Relaxed point defects in Mg2SiO4 (Imma)

Each is one defect in a periodic cell, named by the atoms that it adds and removes. Nearby atoms may have rearranged, and its site needn't be the most stable one. Unless it was free, the lattice is the bulk crystal's, which may come from another functional.

Ga in place of one Si atom (GaMg32O64Si15, charge +1), loosely relaxed in r2SCAN:
112
Lattice="-5.7005 0 -8.248 -5.7005 0 8.248 0 11.4393 0" pbc="T T T"
Mg -5.7 5.718 -8.229
Mg -5.701 2.862 -7.992
O -5.701 8.541 -6.452
Mg -4.274 7.146 -6.185
O -5.7 11.385 -6.247
O -5.7 5.665 -6.127
O -5.701 2.992 -5.999
Ga -5.702 1.355 -5.081
Si -5.701 4.371 -5.1
O -7.063 4.327 -4.166
O -4.338 4.327 -4.167
O -7.223 1.425 -4.052
O -4.178 1.426 -4.052
Mg -8.545 5.72 -4.121
Mg -2.857 5.72 -4.122
O -7.067 7.128 -4.066
O -4.334 7.128 -4.065
O -7.068 10.042 -4.068
O -4.336 10.043 -4.069
Mg -8.551 8.574 -3.873
Mg -2.852 8.574 -3.873
Si -5.701 7.094 -3.162
Si -5.702 10.068 -3.161
O -8.568 2.864 -2.284
O -2.834 2.862 -2.288
O -5.701 8.581 -2.333
Mg -7.12 4.284 -2.066
Mg -4.282 4.283 -2.068
O -5.701 5.837 -2.102
O -5.701 11.314 -2.092
Mg -7.139 1.412 -2.033
Mg -4.264 1.412 -2.034
O -8.547 5.828 -2.019
O -2.854 5.828 -2.02
O -8.564 11.305 -1.998
O -2.838 11.304 -1.998
O -5.7 2.851 -1.796
O -8.538 8.565 -1.792
O -2.863 8.564 -1.791
Si -8.545 7.083 -0.958
Si -2.855 7.082 -0.958
Si -8.549 10.045 -0.951
Si -2.852 10.045 -0.951
Mg -5.7 8.571 -0.243
O -9.91 7.114 -0.055
O -1.491 7.114 -0.055
O -9.912 9.999 -0.058
O -1.489 10 -0.057
O -9.916 1.395 0.049
O -1.485 1.395 0.048
O -9.91 4.322 0.036
O -4.218 4.309 0.049
O -1.492 4.322 0.035
Mg -5.701 5.713 -0.003
O -7.183 7.114 -0.046
O -4.217 7.114 -0.046
O -7.184 10.023 -0.042
O -4.216 10.023 -0.041
Mg -5.701 11.426 0.009
O -7.183 1.394 0.061
O -4.217 1.394 0.06
O -7.183 4.309 0.051
Mg -5.703 2.853 0.261
Si -8.555 1.365 0.961
Si -2.845 1.367 0.961
Si -8.555 4.342 0.954
Si -2.846 4.341 0.954
O -8.544 2.855 1.779
O -2.857 2.856 1.78
O -5.701 8.571 1.807
O -8.551 0.11 2.024
O -2.849 0.112 2.025
O -8.548 5.598 2.017
O -2.853 5.598 2.016
Mg -9.982 9.979 2.049
O -5.699 0.106 2.113
O -5.7 5.601 2.106
Mg -7.126 7.146 2.064
Mg -4.275 7.145 2.065
Mg -1.426 7.147 2.064
Mg -7.127 9.996 2.066
Mg -4.275 9.995 2.067
Mg -1.42 9.979 2.051
O -5.7 2.858 2.342
O -8.55 8.571 2.328
O -2.852 8.571 2.328
Si -5.7 1.368 3.169
Si -5.7 4.347 3.168
Mg -8.527 2.866 3.865
Mg -2.872 2.866 3.868
O -7.051 1.403 4.082
O -4.349 1.403 4.084
O -7.064 4.317 4.076
O -4.337 4.317 4.077
Mg -8.527 11.432 4.143
Mg -2.875 11.431 4.145
O -7.066 7.118 4.176
O -4.336 7.118 4.176
O -7.064 10.024 4.177
O -4.339 10.024 4.178
Si -5.701 7.089 5.081
Si -5.701 10.056 5.086
O -5.701 8.571 5.914
O -5.701 5.837 6.145
O -5.701 11.312 6.145
Mg -7.119 1.417 6.186
Mg -4.282 1.418 6.188
Mg -7.117 4.307 6.185
Mg -4.284 4.307 6.186
O -5.701 2.859 6.446
Mg -5.699 8.562 8.003
Mg -5.7 11.407 8.245

Ga in place of one Si atom (GaMg64O128Si31, charge -1), relaxed in r2SCAN:
224
Lattice="11.401 0 -8.248 -11.401 0 -8.248 0 11.4393 -8.248" pbc="T T T"
O 0 11.351 -22.768
O -1.364 7.115 -20.559
O 1.364 7.115 -20.559
O -4.341 10.031 -20.563
O -1.368 10.021 -20.554
O 1.368 10.021 -20.554
O 4.341 10.03 -20.563
Mg -2.844 8.584 -20.387
Mg 2.844 8.584 -20.387
Si 0 7.086 -19.653
Si 0 10.07 -19.659
O 0 8.571 -18.825
O 0 5.827 -18.596
O -5.705 11.33 -18.601
O 0 11.32 -18.596
O 5.705 11.33 -18.601
O -2.852 5.83 -18.517
O 2.852 5.83 -18.517
O -2.872 11.325 -18.499
O 2.873 11.325 -18.499
O 0 2.863 -18.291
O -2.855 8.578 -18.288
O 2.855 8.578 -18.288
Si -2.851 7.09 -17.461
Si 2.851 7.09 -17.461
Si -8.543 10.062 -17.474
Si -2.857 10.068 -17.455
Si 2.857 10.068 -17.455
Si 8.543 10.062 -17.474
Mg -5.7 8.579 -16.731
Mg 0 8.583 -16.736
Mg 5.7 8.579 -16.731
O -4.216 7.124 -16.555
O -1.488 7.13 -16.558
O 1.488 7.13 -16.558
O 4.216 7.124 -16.555
O -7.18 10.032 -16.566
O -1.49 10.033 -16.554
O 1.49 10.033 -16.554
O 7.18 10.032 -16.566
Mg -5.698 5.72 -16.493
Mg 0 5.723 -16.48
Mg 5.698 5.72 -16.493
O -4.22 10.029 -16.546
O 4.22 10.029 -16.546
O -4.219 4.32 -16.438
O -1.497 4.332 -16.449
O 1.497 4.332 -16.449
O 4.219 4.32 -16.438
Mg 0 2.865 -16.25
Si -2.851 4.35 -15.532
Si 2.851 4.35 -15.532
O -2.862 2.862 -14.711
O 2.862 2.862 -14.711
O -5.701 8.577 -14.701
O 0 8.597 -14.706
O 5.701 8.577 -14.701
O -2.866 0.099 -14.489
O 2.866 0.099 -14.489
O -2.851 5.616 -14.481
O 2.851 5.616 -14.481
Mg -9.99 9.958 -14.452
Mg 9.99 9.958 -14.452
O -5.702 5.614 -14.39
O 5.702 5.614 -14.39
O 0 5.685 -14.383
Mg -9.975 7.165 -14.437
Mg -7.126 7.178 -14.434
Mg -4.273 7.178 -14.434
Mg -1.422 7.191 -14.433
Mg 1.422 7.191 -14.433
Mg 4.273 7.178 -14.434
Mg 7.126 7.178 -14.434
Mg 9.975 7.165 -14.438
Mg -7.133 9.981 -14.438
Mg -4.279 9.981 -14.433
Mg -1.424 9.986 -14.439
Mg 1.424 9.986 -14.439
Mg 4.279 9.981 -14.433
Mg 7.133 9.98 -14.438
O 0 3.003 -14.26
O -5.711 2.862 -14.166
O 5.711 2.862 -14.166
O -8.549 8.567 -14.169
O -2.852 8.585 -14.166
O 2.852 8.585 -14.166
O 8.549 8.567 -14.169
Si 0 4.378 -13.36
Ga 0 1.322 -13.35
Si -5.715 1.37 -13.336
Si 5.715 1.37 -13.336
Si -5.703 4.351 -13.337
Si 5.703 4.351 -13.337
Mg -2.843 2.854 -12.589
Mg 2.843 2.854 -12.589
Mg -2.86 0.002 -12.371
Mg 2.86 0.002 -12.371
O -4.37 1.405 -12.419
O 4.371 1.404 -12.419
O -7.068 4.318 -12.431
O -4.342 4.321 -12.433
O -1.361 4.346 -12.428
O 1.361 4.346 -12.428
O 4.342 4.321 -12.433
O 7.068 4.318 -12.431
Mg -8.552 5.72 -12.37
Mg -2.846 5.718 -12.376
Mg 2.846 5.718 -12.376
Mg 8.552 5.72 -12.37
O -1.518 1.411 -12.34
O 1.518 1.411 -12.34
O -7.066 7.123 -12.312
O -4.339 7.123 -12.314
O -1.367 7.136 -12.308
O 1.367 7.136 -12.308
O 4.339 7.123 -12.314
O 7.066 7.123 -12.312
O -4.334 10.036 -12.313
O -1.364 10.038 -12.316
O 1.364 10.038 -12.316
O 4.334 10.036 -12.313
Mg -2.851 8.579 -12.139
Mg 2.851 8.579 -12.139
Si -5.702 7.091 -11.408
Si 0 7.094 -11.408
Si 5.702 7.091 -11.408
Si -5.699 10.071 -11.408
Si 0 10.073 -11.41
Si 5.699 10.071 -11.408
O -8.552 2.861 -10.58
O 8.552 2.861 -10.58
O -5.701 8.58 -10.578
O 0 8.586 -10.581
O 5.701 8.58 -10.578
O -2.874 2.893 -10.539
O 2.874 2.893 -10.539
O -5.704 5.832 -10.352
O 5.704 5.832 -10.352
O 0 11.334 -10.359
Mg -9.977 1.46 -10.301
Mg -7.127 1.461 -10.31
Mg -4.274 1.469 -10.309
Mg -1.434 1.468 -10.335
Mg 1.434 1.469 -10.335
Mg 4.274 1.469 -10.309
Mg 7.127 1.461 -10.31
Mg 9.977 1.46 -10.301
Mg -9.977 4.261 -10.305
Mg -7.13 4.261 -10.308
Mg -4.281 4.268 -10.307
Mg -1.424 4.261 -10.32
Mg 1.424 4.261 -10.32
Mg 4.281 4.268 -10.307
Mg 7.13 4.261 -10.308
Mg 9.977 4.261 -10.305
O -2.858 5.831 -10.273
O 0 5.839 -10.349
O 2.858 5.831 -10.273
O -2.855 11.329 -10.275
O 2.855 11.329 -10.275
O -2.867 8.571 -10.055
O 2.867 8.571 -10.055
O -5.709 2.865 -10.039
O 0 2.87 -10.035
O 5.709 2.865 -10.039
Si -2.857 7.087 -9.219
Si 2.857 7.087 -9.219
Mg 0 8.569 -8.488
Mg 0 0.003 -8.267
Mg 0 5.719 -8.253
O -4.219 7.122 -8.308
O -1.495 7.115 -8.316
O 1.495 7.115 -8.316
O 4.219 7.122 -8.308
O -1.495 10.009 -8.34
O 1.495 10.009 -8.34
Mg -5.701 0 -8.248
Mg 5.701 0 -8.248
O -9.906 1.404 -8.196
O -7.182 1.402 -8.193
O -4.218 1.403 -8.182
O -1.487 1.402 -8.188
O 1.488 1.402 -8.188
O 4.218 1.403 -8.182
O 7.182 1.402 -8.193
O 9.906 1.404 -8.196
O -4.22 4.321 -8.181
O -1.487 4.32 -8.185
O 1.487 4.32 -8.185
O 4.22 4.321 -8.181
Mg 0 11.42 -8.245
Mg -5.705 2.859 -8.012
Mg 0 2.859 -8.022
Mg 5.705 2.859 -8.012
Si -8.549 1.366 -7.282
Si -2.849 1.369 -7.285
Si 2.849 1.369 -7.285
Si 8.549 1.366 -7.282
Si -2.851 4.35 -7.285
Si 2.851 4.35 -7.285
O -2.849 2.86 -6.455
O 2.849 2.86 -6.455
O 0 8.518 -6.469
O -2.85 0.108 -6.228
O 2.849 0.108 -6.228
O -2.852 5.608 -6.225
O 2.852 5.608 -6.225
O -5.692 0.109 -6.143
O 0 0.111 -6.148
O 5.692 0.109 -6.143
O 0 5.599 -6.147
O 0 2.857 -5.919
Si 0 1.368 -5.091
Si 0 4.346 -5.089
Mg -2.846 2.86 -4.359
Mg 2.846 2.86 -4.359
O -4.318 1.405 -4.188
O -1.362 1.404 -4.184
O 1.362 1.404 -4.184
O 4.318 1.405 -4.188
O -1.363 4.314 -4.183
O 1.363 4.314 -4.183
Mg -2.847 0.001 -4.124
Mg 2.847 0.001 -4.124
